Relaxed structures from a DFT study of gaseous [NbF5]2; name: niobium pentafluoride dimer

They can include metastable forms and fragments. An ion may have rearranged or come apart. Learned potentials proposed many of the starting structures.

The neutral form of (NbF5)2 (10 F and 2 Nb atoms, singlet), relaxed in ωB97X-D3(BJ):
12
pbc="F F F"
Nb 0.251 -1.68 0.095
F 1.081 0.191 0.529
F -0.591 -1.452 1.728
F -0.847 -3.026 -0.462
F 1.683 -2.579 0.778
F 1.016 -1.401 -1.567
Nb -0.251 1.68 -0.095
F -1.081 -0.191 -0.53
F 0.591 1.453 -1.728
F 0.847 3.026 0.462
F -1.683 2.579 -0.778
F -1.016 1.401 1.567

The cation of (NbF5)2 (10 F and 2 Nb atoms, charge +1, doublet), relaxed in ωB97X-D3(BJ):
12
pbc="F F F"
Nb 0.265 -1.768 0.051
F 0.969 0.236 0.694
F -0.518 -1.59 1.69
F -0.804 -3.016 -0.666
F 1.762 -2.635 0.523
F 0.889 -0.986 -1.523
Nb -0.387 1.616 0.262
F -1.166 -0.116 -0.31
F 0.719 1.164 -1.91
F 0.939 2.833 0.242
F -1.498 2.418 -0.903
F -1.17 1.843 1.851

The anion of (NbF5)2 (10 F and 2 Nb atoms, charge -1, doublet), relaxed in ωB97X-D3(BJ):
12
pbc="F F F"
Nb 0.907 -1.268 0.536
F 0.933 0.717 0.46
F 0.028 -1.199 2.19
F 0.59 -3.103 0.451
F 2.551 -1.279 1.412
F 1.787 -1.342 -1.117
Nb -0.986 1.379 -0.585
F -0.808 -0.892 -0.391
F 0.088 1.019 -2.094
F -0.775 3.287 -0.545
F -2.675 1.526 -1.488
F -1.641 1.155 1.17
